Relaxed surfaces of TiNiNa2O4 (Pbcm)

Miller indices refer to the conventional cell with roughly a = 6.0 Å, b = 5.2 Å, c = 11.0 Å. A slab's termination, or an adsorbate's site, needn't be the most stable one. Unless it was free, the lattice is the bulk crystal's, which may come from another functional.

A (010) slab (32 Na, 16 Ni, 64 O and 16 Ti atoms), relaxed in r2SCAN+U:
128
Lattice="10.7662 0 0 0 12.0569 0 0 0 26.1554" pbc="T T F"
Na 2.692 5.261 7.454
Na 2.692 11.289 7.454
Na 2.692 2.224 7.639
Na 2.692 8.253 7.639
O 1.051 0.624 8.359
O 4.332 0.624 8.359
O 1.171 3.826 8.399
O 4.212 3.826 8.399
O 1.051 6.653 8.359
O 4.332 6.653 8.359
O 1.171 9.855 8.399
O 4.212 9.855 8.399
Ni 0.158 2.241 9.248
Ni 5.225 2.241 9.248
Ni 0.158 8.269 9.248
Ni 5.225 8.269 9.248
Ti 0.264 5.191 9.31
Ti 5.12 5.191 9.31
Ti 0.264 11.22 9.31
Ti 5.12 11.22 9.31
O 6.379 3.825 9.901
O 9.771 3.825 9.901
O 6.379 9.853 9.901
O 9.771 9.853 9.901
O 6.351 0.661 10.109
O 9.798 0.661 10.109
Na 2.692 0.789 10.117
O 6.351 6.69 10.109
O 9.798 6.69 10.109
Na 2.692 6.817 10.117
Na 2.692 3.656 10.226
Na 2.692 9.684 10.226
Na 8.075 2.282 10.324
Na 8.075 8.31 10.324
Na 8.075 5.227 10.571
Na 8.075 11.255 10.571
O 1.166 5.294 10.919
O 4.217 5.294 10.919
O 1.166 11.322 10.919
O 4.217 11.322 10.919
O 1.131 2.175 11.044
O 4.252 2.175 11.044
O 1.131 8.203 11.044
O 4.252 8.203 11.044
Ti 5.462 0.877 11.814
Ti 10.687 0.877 11.814
Ni 5.386 3.766 11.766
Ni 10.763 3.766 11.766
Ti 5.462 6.905 11.814
Ti 10.687 6.905 11.814
Ni 5.386 9.794 11.766
Ni 10.763 9.794 11.766
O 6.502 2.207 12.571
O 9.648 2.207 12.571
O 6.502 8.235 12.571
O 9.648 8.235 12.571
Na 2.692 5.27 12.702
O 6.426 5.353 12.658
O 9.723 5.353 12.658
Na 2.692 11.299 12.702
O 6.426 11.382 12.658
O 9.723 11.382 12.658
Na 2.692 2.259 12.863
Na 2.692 8.287 12.863
Na 8.075 3.769 13.293
Na 8.075 9.798 13.293
O 1.043 0.675 13.497
O 4.34 0.675 13.497
Na 8.075 0.758 13.453
O 1.043 6.704 13.497
O 4.34 6.704 13.497
Na 8.075 6.787 13.453
O 1.118 3.821 13.584
O 4.265 3.821 13.584
O 1.118 9.85 13.584
O 4.265 9.85 13.584
Ti 0.079 5.151 14.341
Ti 5.304 5.151 14.341
Ti 0.079 11.18 14.341
Ti 5.304 11.18 14.341
Ni 0.003 2.262 14.39
Ni 5.38 2.262 14.39
Ni 0.003 8.291 14.39
Ni 5.38 8.291 14.39
O 6.514 3.854 15.111
O 9.635 3.854 15.111
O 6.514 9.882 15.111
O 9.635 9.882 15.111
O 6.549 0.735 15.236
O 9.6 0.735 15.236
O 6.549 6.763 15.236
O 9.6 6.763 15.236
Na 2.692 0.801 15.584
Na 2.692 6.83 15.584
Na 2.692 3.747 15.831
Na 2.692 9.775 15.831
Na 8.075 2.373 15.93
Na 8.075 8.401 15.93
Na 8.075 5.24 16.039
O 0.968 5.367 16.046
O 4.415 5.367 16.046
Na 8.075 11.268 16.039
O 0.968 11.396 16.046
O 4.415 11.396 16.046
O 0.995 2.204 16.255
O 4.388 2.204 16.255
O 0.995 8.232 16.255
O 4.388 8.232 16.255
Ti 5.647 0.837 16.846
Ti 10.503 0.837 16.846
Ti 5.647 6.866 16.846
Ti 10.503 6.866 16.846
Ni 5.541 3.788 16.907
Ni 10.608 3.788 16.907
Ni 5.541 9.816 16.907
Ni 10.608 9.816 16.907
O 6.554 2.202 17.756
O 9.595 2.202 17.756
O 6.434 5.404 17.796
O 9.715 5.404 17.796
O 6.554 8.231 17.756
O 9.595 8.231 17.756
O 6.434 11.433 17.796
O 9.715 11.433 17.796
Na 8.075 3.804 18.516
Na 8.075 9.833 18.516
Na 8.075 0.768 18.701
Na 8.075 6.796 18.701

A (110) slab (48 Na, 24 Ni, 96 O and 24 Ti atoms), relaxed in r2SCAN+U:
192
Lattice="10.7662 0 0 0 15.8922 0 0 0 26.8604" pbc="T T F"
Na 8.075 5.686 7.309
Na 8.075 13.632 7.309
O 6.337 7.049 7.815
O 9.813 7.049 7.815
O 6.337 14.995 7.815
O 9.813 14.995 7.815
Ni 0.034 0.748 8.262
Ni 5.349 0.748 8.262
Ni 0.034 8.694 8.262
Ni 5.349 8.694 8.262
O 1.023 2.442 8.409
O 4.36 2.442 8.409
Na 8.075 2.772 8.371
Na 2.692 3.994 8.354
O 1.023 10.389 8.409
O 4.36 10.389 8.409
Na 8.075 10.718 8.371
Na 2.692 11.94 8.354
O 6.497 4.392 8.804
O 9.652 4.392 8.804
O 6.497 12.339 8.804
O 9.652 12.339 8.804
Ti 5.584 6.08 9.221
Ti 10.566 6.08 9.221
Ti 5.584 14.026 9.221
Ti 10.566 14.026 9.221
Na 8.075 7.857 9.254
Na 8.075 15.803 9.254
Na 2.692 1.21 9.44
O 1.084 7.523 9.419
O 4.299 7.523 9.419
Na 2.692 9.156 9.44
O 1.084 15.469 9.419
O 4.299 15.469 9.419
O 6.541 1.575 9.638
O 9.608 1.575 9.638
O 6.541 9.521 9.638
O 9.608 9.521 9.638
Ti 0.041 3.118 9.802
Ti 5.343 3.118 9.802
Ti 0.041 11.064 9.802
Ti 5.343 11.064 9.802
O 1.089 4.803 10.088
O 4.294 4.803 10.088
O 1.089 12.749 10.088
O 4.294 12.749 10.088
Na 8.075 4.819 10.475
Na 8.075 12.765 10.475
Na 2.692 6.474 10.598
Na 2.692 14.42 10.598
O 6.561 6.578 10.676
O 9.588 6.578 10.676
O 6.561 14.524 10.676
O 9.588 14.524 10.676
Ni 5.385 0.36 11.044
Ni 10.764 0.36 11.044
Ni 5.385 8.306 11.044
Ni 10.764 8.306 11.044
Na 8.075 1.989 11.35
O 1.041 2.138 11.265
O 4.343 2.138 11.265
Na 8.075 9.936 11.35
O 1.041 10.084 11.265
O 4.343 10.084 11.265
Na 2.692 3.754 11.518
Na 2.692 11.7 11.518
O 6.459 3.662 11.64
O 9.691 3.662 11.64
O 6.459 11.609 11.64
O 9.691 11.609 11.64
Ni 5.387 5.427 11.992
Ni 10.762 5.427 11.992
Ni 5.387 13.373 11.992
Ni 10.762 13.373 11.992
Na 8.075 7.212 12.319
Na 8.075 15.158 12.319
O 1.079 7.15 12.378
O 4.304 7.15 12.378
O 1.079 15.096 12.378
O 4.304 15.096 12.378
Na 2.692 0.908 12.467
Na 2.692 8.854 12.467
O 6.461 0.952 12.728
O 9.688 0.952 12.728
O 6.461 8.898 12.728
O 9.688 8.898 12.728
Ti 5.413 2.69 12.943
Ti 10.736 2.69 12.943
Ti 5.413 10.636 12.943
Ti 10.736 10.636 12.943
O 1.11 4.228 13.231
O 4.273 4.228 13.231
O 1.11 12.174 13.231
O 4.273 12.174 13.231
Na 8.075 4.396 13.296
Na 8.075 12.343 13.296
Na 2.692 5.952 13.565
O 6.493 6.12 13.63
O 9.656 6.12 13.63
Na 2.692 13.898 13.565
O 6.493 14.067 13.63
O 9.656 14.067 13.63
Ti 0.03 7.658 13.918
Ti 5.353 7.658 13.918
Ti 0.03 15.604 13.918
Ti 5.353 15.604 13.918
O 1.078 1.45 14.133
O 4.305 1.45 14.133
O 1.078 9.397 14.133
O 4.305 9.397 14.133
Na 8.075 1.494 14.393
Na 8.075 9.44 14.393
Na 2.692 3.136 14.541
O 6.462 3.199 14.482
O 9.687 3.199 14.482
Na 2.692 11.082 14.541
O 6.462 11.145 14.482
O 9.687 11.145 14.482
Ni 0.004 4.922 14.868
Ni 5.379 4.922 14.868
Ni 0.004 12.868 14.868
Ni 5.379 12.868 14.868
O 1.075 6.686 15.22
O 4.308 6.686 15.22
O 1.075 14.632 15.22
O 4.308 14.632 15.22
Na 8.075 6.595 15.342
Na 8.075 14.541 15.342
Na 2.692 0.413 15.511
Na 2.692 8.359 15.511
O 6.424 0.264 15.596
O 9.726 0.264 15.596
O 6.424 8.21 15.596
O 9.726 8.21 15.596
Ni 0.002 2.042 15.816
Ni 5.381 2.042 15.816
Ni 0.002 9.988 15.816
Ni 5.381 9.988 15.816
O 1.178 3.771 16.185
O 4.205 3.771 16.185
O 1.178 11.717 16.185
O 4.205 11.717 16.185
Na 8.075 3.875 16.263
Na 8.075 11.821 16.263
Na 2.692 5.53 16.385
Na 2.692 13.476 16.385
O 6.472 5.545 16.773
O 9.677 5.545 16.773
O 6.472 13.491 16.773
O 9.677 13.492 16.773
Ti 5.424 7.231 17.059
Ti 10.726 7.23 17.059
Ti 5.424 15.177 17.059
Ti 10.726 15.177 17.059
O 1.158 0.827 17.223
O 4.225 0.827 17.223
O 1.158 8.773 17.223
O 4.225 8.773 17.223
Na 8.075 1.192 17.421
O 6.467 2.825 17.441
O 9.682 2.825 17.441
Na 8.075 9.138 17.421
O 6.467 10.771 17.441
O 9.682 10.771 17.441
Na 2.692 2.492 17.606
Ti 0.201 4.269 17.639
Ti 5.183 4.269 17.639
Na 2.692 10.438 17.606
Ti 0.201 12.215 17.639
Ti 5.183 12.215 17.639
O 1.114 5.956 18.056
O 4.269 5.956 18.056
O 1.114 13.902 18.056
O 4.269 13.902 18.056
Na 8.075 6.354 18.507
Na 2.692 7.576 18.489
O 6.406 7.906 18.451
O 9.743 7.906 18.451
Na 8.075 14.301 18.507
Na 2.692 15.522 18.489
O 6.406 15.852 18.451
O 9.743 15.852 18.451
Ni 5.417 1.654 18.599
Ni 10.733 1.654 18.599
Ni 5.417 9.601 18.599
Ni 10.733 9.601 18.599
O 0.954 3.299 19.045
O 4.43 3.299 19.045
O 0.954 11.245 19.045
O 4.43 11.245 19.045
Na 2.692 4.662 19.551
Na 2.692 12.609 19.551

A (011) slab (48 Na, 24 Ni, 96 O and 24 Ti atoms), relaxed in r2SCAN+U:
192
Lattice="11.9461 0 0 0 12.0569 0 0 0 29.0772" pbc="T T F"
O 7.826 3.721 7.528
O 7.826 9.75 7.528
O 8.392 0.553 7.59
O 8.392 6.581 7.59
Na 5.623 3.812 7.875
Na 5.623 9.84 7.875
Na 6.03 0.875 8.044
Na 6.03 6.904 8.044
O 3.976 5.403 8.328
O 3.976 11.432 8.328
O 4.089 2.197 8.441
O 4.089 8.225 8.441
Ni 8.601 2.208 8.639
Ti 8.419 5.052 8.562
Ni 8.601 8.236 8.639
Ti 8.419 11.08 8.562
Ni 2.81 3.776 8.8
Ni 2.81 9.805 8.8
Ti 2.917 0.822 8.88
O 1.462 2.175 8.908
Na 11.786 3.737 8.892
Ti 2.917 6.85 8.88
O 1.462 8.203 8.908
Na 11.786 9.765 8.892
Na 11.588 0.758 9.102
O 1.419 5.356 9.122
Na 11.588 6.787 9.102
O 1.419 11.384 9.122
O 9.591 3.844 9.574
O 9.591 9.873 9.574
O 7.003 5.306 9.771
O 7.003 11.335 9.771
O 6.99 2.161 9.858
O 6.99 8.19 9.858
O 9.361 0.731 10.058
O 9.361 6.76 10.058
Na 4.904 5.242 10.588
Na 4.904 11.27 10.588
O 3.085 0.714 10.724
Na 4.898 2.321 10.694
O 3.086 6.743 10.724
Na 4.898 8.35 10.694
O 3.011 3.84 10.821
O 3.011 9.869 10.821
Ti 7.738 0.856 11.027
Ni 1.672 2.244 11.037
Ni 7.611 3.758 11.025
Ti 7.738 6.885 11.027
Ni 1.672 8.272 11.037
Ni 7.61 9.786 11.025
Ti 1.618 5.144 11.072
Ti 1.618 11.173 11.072
Na 10.475 2.324 11.315
O 0.316 3.82 11.284
Na 10.475 8.352 11.315
O 0.316 9.849 11.284
O 0.325 0.669 11.402
Na 10.396 5.224 11.378
O 0.325 6.698 11.402
Na 10.396 11.253 11.378
O 5.988 0.668 12.107
O 5.988 6.697 12.107
O 8.308 2.217 12.238
O 5.884 3.835 12.171
O 8.308 8.246 12.238
O 5.884 9.864 12.171
O 8.23 5.32 12.301
O 8.23 11.348 12.301
Na 3.776 0.776 12.948
Na 3.776 6.804 12.948
O 1.912 5.347 13.01
O 1.912 11.375 13.01
O 1.891 2.189 13.122
Na 3.715 3.726 13.051
O 1.891 8.217 13.122
Na 3.715 9.755 13.051
Ti 0.552 0.861 13.38
Ni 6.532 2.249 13.38
Ni 0.555 3.776 13.384
Ti 6.519 5.194 13.353
Ti 0.552 6.889 13.38
Ni 6.532 8.277 13.38
Ni 0.555 9.805 13.384
Ti 6.519 11.222 13.353
O 11.157 2.19 13.612
O 11.157 8.219 13.612
Na 9.348 3.74 13.696
O 11.145 5.346 13.742
Na 9.348 9.768 13.696
O 11.145 11.374 13.742
Na 9.306 0.764 13.79
Na 9.306 6.793 13.79
O 4.842 5.349 14.405
O 4.842 11.377 14.405
O 4.764 2.181 14.51
O 4.764 8.209 14.51
O 7.182 3.848 14.567
O 7.182 9.876 14.567
O 7.104 0.68 14.672
O 7.104 6.708 14.672
O 0.801 0.683 15.336
Na 2.64 5.264 15.287
O 0.801 6.711 15.336
Na 2.64 11.293 15.287
Na 2.598 2.288 15.381
Na 2.598 8.317 15.381
O 0.789 3.838 15.465
O 0.789 9.867 15.465
Ti 5.427 0.835 15.724
Ni 11.392 2.252 15.693
Ni 5.414 3.78 15.697
Ti 11.394 5.167 15.697
Ti 5.427 6.863 15.724
Ni 11.392 8.281 15.693
Ni 5.414 9.808 15.697
Ti 11.394 11.196 15.697
Na 8.231 2.302 16.026
O 10.055 3.84 15.955
Na 8.231 8.331 16.026
O 10.055 9.868 15.955
O 10.034 0.682 16.067
Na 8.17 5.253 16.129
O 10.034 6.71 16.067
Na 8.17 11.281 16.129
O 3.716 0.709 16.777
O 3.638 3.811 16.839
O 3.716 6.737 16.777
O 3.638 9.839 16.839
O 6.062 2.193 16.906
O 6.062 8.222 16.906
O 5.959 5.36 16.97
O 5.959 11.389 16.97
Na 1.55 0.804 17.699
O 11.621 5.359 17.675
Na 1.55 6.833 17.699
O 11.621 11.388 17.675
O 11.63 2.208 17.793
Na 1.471 3.705 17.762
O 11.63 8.237 17.793
Na 1.471 9.733 17.762
Ti 10.328 0.884 18.005
Ni 10.275 3.785 18.04
Ti 10.328 6.913 18.005
Ni 10.274 9.813 18.04
Ni 4.336 2.27 18.053
Ti 4.208 5.172 18.05
Ni 4.336 8.299 18.053
Ti 4.208 11.2 18.05
O 8.935 2.188 18.256
O 8.935 8.217 18.256
Na 7.048 3.707 18.384
O 8.861 5.314 18.353
Na 7.048 9.735 18.384
O 8.861 11.343 18.353
Na 7.042 0.786 18.489
Na 7.042 6.815 18.489
O 2.585 5.297 19.019
O 2.585 11.325 19.019
O 4.956 3.867 19.219
O 4.956 9.895 19.219
O 4.943 0.722 19.306
O 4.943 6.751 19.306
O 2.355 2.184 19.503
O 2.355 8.213 19.504
O 10.527 0.673 19.955
Na 0.358 5.27 19.975
O 10.527 6.701 19.955
Na 0.358 11.299 19.975
Na 0.16 2.292 20.185
O 10.484 3.854 20.169
Ti 9.029 5.207 20.197
Na 0.16 8.32 20.185
O 10.484 9.882 20.169
Ti 9.029 11.235 20.197
Ni 9.136 2.252 20.277
Ni 9.136 8.281 20.277
Ni 3.345 3.821 20.438
Ni 3.345 9.849 20.438
Ti 3.527 0.977 20.515
Ti 3.527 7.005 20.515
O 7.857 3.831 20.636
O 7.857 9.86 20.636
O 7.97 0.625 20.75
O 7.97 6.654 20.75
Na 5.917 5.153 21.033
Na 5.916 11.181 21.033
Na 6.323 2.217 21.202
Na 6.323 8.245 21.202
O 4.12 2.307 21.549
O 3.554 5.476 21.487
O 4.12 8.335 21.549
O 3.554 11.504 21.487

A (100) slab (16 Na, 8 Ni, 32 O and 8 Ti atoms), relaxed in r2SCAN+U:
64
Lattice="5.1767 0 0 0 10.7662 0 0 0 25.4397" pbc="T T F"
Na 1.821 2.692 7.199
Na 0.767 8.074 7.199
O 0.341 1.036 7.524
O 0.341 4.347 7.524
O 2.248 6.419 7.524
O 2.248 9.73 7.524
Ni 3.883 0 7.695
Ni 3.883 5.383 7.695
Ti 1.294 0 8.741
Ti 1.294 5.383 8.741
Na 4.603 2.692 8.87
Na 3.162 8.075 8.87
O 2.904 1.123 8.998
O 2.904 4.26 8.998
O 4.861 6.506 8.998
O 4.861 9.643 8.998
O 0.337 1.059 10.383
Na 2.051 2.692 10.449
O 0.337 4.324 10.383
O 2.252 6.442 10.383
Na 0.537 8.075 10.449
O 2.252 9.707 10.383
Ti 3.883 0 10.619
Ti 3.883 5.383 10.619
Ni 1.294 0 11.919
O 3.07 1.108 11.906
O 3.071 4.275 11.906
Ni 1.294 5.383 11.919
O 4.695 6.491 11.906
O 4.695 9.658 11.906
Na 4.8 2.691 11.983
Na 2.965 8.075 11.983
Ni 3.883 0 13.52
O 0.482 1.108 13.534
Na 2.212 2.691 13.457
O 0.482 4.275 13.534
Ni 3.883 5.383 13.52
O 2.106 6.491 13.534
Na 0.376 8.075 13.457
O 2.106 9.658 13.534
Ti 1.294 0 14.821
Ti 1.294 5.383 14.821
Na 4.64 2.692 14.991
Na 3.125 8.075 14.991
O 2.925 1.059 15.057
O 2.925 4.324 15.057
O 4.84 6.442 15.057
O 4.84 9.707 15.057
O 0.316 1.123 16.442
O 0.315 4.26 16.442
O 2.273 6.506 16.442
O 2.273 9.643 16.442
Na 2.015 2.692 16.569
Na 0.573 8.075 16.569
Ti 3.883 0 16.699
Ti 3.883 5.383 16.699
Ni 1.294 0 17.745
Ni 1.294 5.383 17.745
O 2.929 1.036 17.916
O 2.929 4.347 17.916
O 4.836 6.419 17.916
O 4.836 9.73 17.916
Na 4.41 2.692 18.24
Na 3.355 8.074 18.24
